Relaxed structures: ScCo2C

A uniaxial stress strained ScCo2C along [1-100]. Positive strain is tensile. Indices refer to the conventional cell of the ordered crystal (P6222). The atoms and the rest of the lattice relaxed, so that the only stress is the imposed one.

ScCo2C (P6222), relaxed in PBEsol (GPAW):
{"group": "P6_222", "cell": {"a": 4.697, "c": 6.978}, "sites": [["C", "3d", 0, 0.5, "1/6"], ["Co", "6i", 0.147, 0.2939, 0], ["Sc", "3c", 0, 0.5, "2/3"]]}

ScCo2C (P6222), -1.2% uniaxial strain along [1-100], relaxed in r2SCAN (VASP):
{"group": "C222", "cell": {"a": 4.725, "b": 8.054, "c": 7.073}, "sites": [["C", "2b", 0, 0.5, 0], ["C", "4k", 0.25, 0.25, 0.3344], ["Co", "4h", 0, 0.148, 0.5], ["Co", "8l", 0.2226, 0.0743, 0.1663], ["Sc", "2c", 0, 0.5, 0.5], ["Sc", "4k", 0.25, 0.25, 0.8336]]}

ScCo2C (P6222), -1.2% uniaxial strain along [1-100], relaxed in PBEsol (GPAW):
{"group": "C222", "cell": {"a": 4.714, "b": 8.038, "c": 7.01}, "sites": [["C", "2b", 0, 0.5, 0], ["C", "4k", 0.25, 0.25, 0.3345], ["Co", "4h", 0, 0.147, 0.5], ["Co", "8l", 0.2209, 0.0738, 0.1663], ["Sc", "2c", 0, 0.5, 0.5], ["Sc", "4k", 0.25, 0.25, 0.8335]]}

ScCo2C (P6222), +1.2% uniaxial strain along [1-100], relaxed in r2SCAN (VASP):
{"group": "C222", "cell": {"a": 4.689, "b": 8.249, "c": 7.017}, "sites": [["C", "2b", 0, 0.5, 0], ["C", "4k", 0.25, 0.25, 0.3321], ["Co", "4h", 0, 0.1485, 0.5], ["Co", "8l", 0.2219, 0.0738, 0.167], ["Sc", "2c", 0, 0.5, 0.5], ["Sc", "4k", 0.25, 0.25, 0.8332]]}

ScCo2C (P6222), +1.2% uniaxial strain along [1-100], relaxed in PBEsol (GPAW):
{"group": "C222", "cell": {"a": 4.682, "b": 8.234, "c": 6.944}, "sites": [["C", "2b", 0, 0.5, 0], ["C", "4k", 0.25, 0.25, 0.3321], ["Co", "4h", 0, 0.147, 0.5], ["Co", "8l", 0.22, 0.0731, 0.167], ["Sc", "2c", 0, 0.5, 0.5], ["Sc", "4k", 0.25, 0.25, 0.8331]]}

ScCo2C (P6222), +2.4% uniaxial strain along [1-100], relaxed in r2SCAN (VASP):
{"group": "C222", "cell": {"a": 4.671, "b": 8.347, "c": 6.99}, "sites": [["C", "2b", 0, 0.5, 0], ["C", "4k", 0.25, 0.25, 0.3307], ["Co", "4h", 0, 0.1489, 0.5], ["Co", "8l", 0.2215, 0.0735, 0.1673], ["Sc", "2c", 0, 0.5, 0.5], ["Sc", "4k", 0.25, 0.25, 0.8328]]}

ScCo2C (P6222), +2.4% uniaxial strain along [1-100], relaxed in PBEsol (GPAW):
{"group": "C222", "cell": {"a": 4.667, "b": 8.331, "c": 6.908}, "sites": [["C", "2b", 0, 0.5, 0], ["C", "4k", 0.25, 0.25, 0.3306], ["Co", "4h", 0, 0.147, 0.5], ["Co", "8l", 0.2194, 0.0727, 0.1674], ["Sc", "2c", 0, 0.5, 0.5], ["Sc", "4k", 0.25, 0.25, 0.8329]]}

ScCo2C (P6222), +2.4% uniaxial strain along [1-100], other dimensions held, relaxed in r2SCAN (VASP):
{"group": "C222", "cell": {"a": 4.706, "b": 8.347, "c": 7.046}, "sites": [["C", "2b", 0, 0.5, 0], ["C", "4k", 0.25, 0.25, 0.3314], ["Co", "4h", 0, 0.1495, 0.5], ["Co", "8l", 0.2227, 0.074, 0.1671], ["Sc", "2c", 0, 0.5, 0.5], ["Sc", "4k", 0.25, 0.25, 0.8328]]}

ScCo2C (P6222), +2.4% uniaxial strain along [1-100], other dimensions held, relaxed in PBEsol (GPAW):
{"group": "C222", "cell": {"a": 4.697, "b": 8.331, "c": 6.978}, "sites": [["C", "2b", 0, 0.5, 0], ["C", "4k", 0.25, 0.25, 0.3312], ["Co", "4h", 0, 0.1479, 0.5], ["Co", "8l", 0.2208, 0.0733, 0.1672], ["Sc", "2c", 0, 0.5, 0.5], ["Sc", "4k", 0.25, 0.25, 0.8329]]}
